Relaxed point defects in ScRhAl5 (P4/mmm)

Each is one defect in a periodic cell, named by the atoms that it adds and removes. Nearby atoms may have rearranged, and its site needn't be the most stable one. Unless it was free, the lattice is the bulk crystal's, which may come from another functional.

One interstitial Be atom (Al50BeRh10Sc10), relaxed in r2SCAN with the lattice free:
71
Lattice="-8.3677 4.1838 -6.7489 4.1838 8.3676 6.749 4.1837 8.3675 -6.749" pbc="T T T"
Al -4.206 10.484 -11.469
Be -2.127 14.642 -10.108
Al -2.12 8.376 -8.745
Al -4.206 10.484 -8.745
Al -0.042 10.471 -8.745
Al -2.124 12.54 -8.666
Al -0.022 14.641 -8.666
Al -2.117 6.277 -6.755
Sc -4.2 8.384 -6.762
Al 2.054 10.455 -6.755
Al -6.307 6.274 -6.733
Sc -0.031 8.366 -6.733
Al -2.12 10.452 -6.711
Sc -0.014 12.534 -6.703
Al -2.123 14.642 -6.732
Al 2.067 14.645 -6.711
Sc -0.016 16.751 -6.703
Al -6.308 4.173 -4.799
Al -4.205 6.273 -4.799
Al 4.142 10.459 -4.8
Al -2.149 4.192 -4.72
Al -0.041 6.277 -4.72
Al -2.137 8.355 -4.72
Al 2.074 8.377 -4.72
Al -4.224 10.432 -4.72
Al -0.021 10.455 -4.72
Al -2.115 12.541 -4.715
Al 2.086 12.541 -4.72
Al 4.163 14.628 -4.72
Al -0.023 14.65 -4.715
Al 2.063 16.744 -4.72
Rh -4.273 4.235 -3.359
Rh -0.055 4.179 -3.358
Rh -4.268 8.309 -3.359
Rh -0.031 8.366 -3.358
Rh 4.205 8.424 -3.358
Rh 4.211 12.497 -3.358
Rh -0.007 12.553 -3.358
Rh 4.152 16.734 -3.358
Rh -0.035 16.758 -3.358
Al -0.041 2.082 -2.001
Al -2.149 4.192 -1.996
Al 2.052 4.191 -2.001
Al -0.042 6.277 -1.996
Al -2.137 8.355 -1.996
Al 2.074 8.377 -1.996
Al -4.224 10.432 -1.996
Al -0.021 10.455 -1.996
Al -2.115 12.541 -2.001
Al 2.087 12.54 -1.996
Al 4.163 14.628 -1.996
Al -0.022 14.65 -2.001
Al 6.242 16.723 -1.996
Al 4.142 10.459 -1.917
Al 6.246 12.559 -1.917
Sc -0.049 4.198 -0.014
Al 2.058 6.281 -0.006
Sc 4.137 8.349 0.046
Sc -0.031 8.366 0.016
Al -2.12 10.451 -0.006
Al 2.054 10.455 0.038
Sc -0.014 12.534 -0.013
Sc 4.135 12.565 0.046
Al 6.241 14.648 0.038
Sc 8.321 16.716 -0.014
Al 2.062 4.192 1.949
Al 2.058 8.356 2.029
Al 4.144 10.45 2.034
Al -0.042 10.471 2.029
Al 6.236 12.558 2.034
Rh 4.156 8.342 3.391
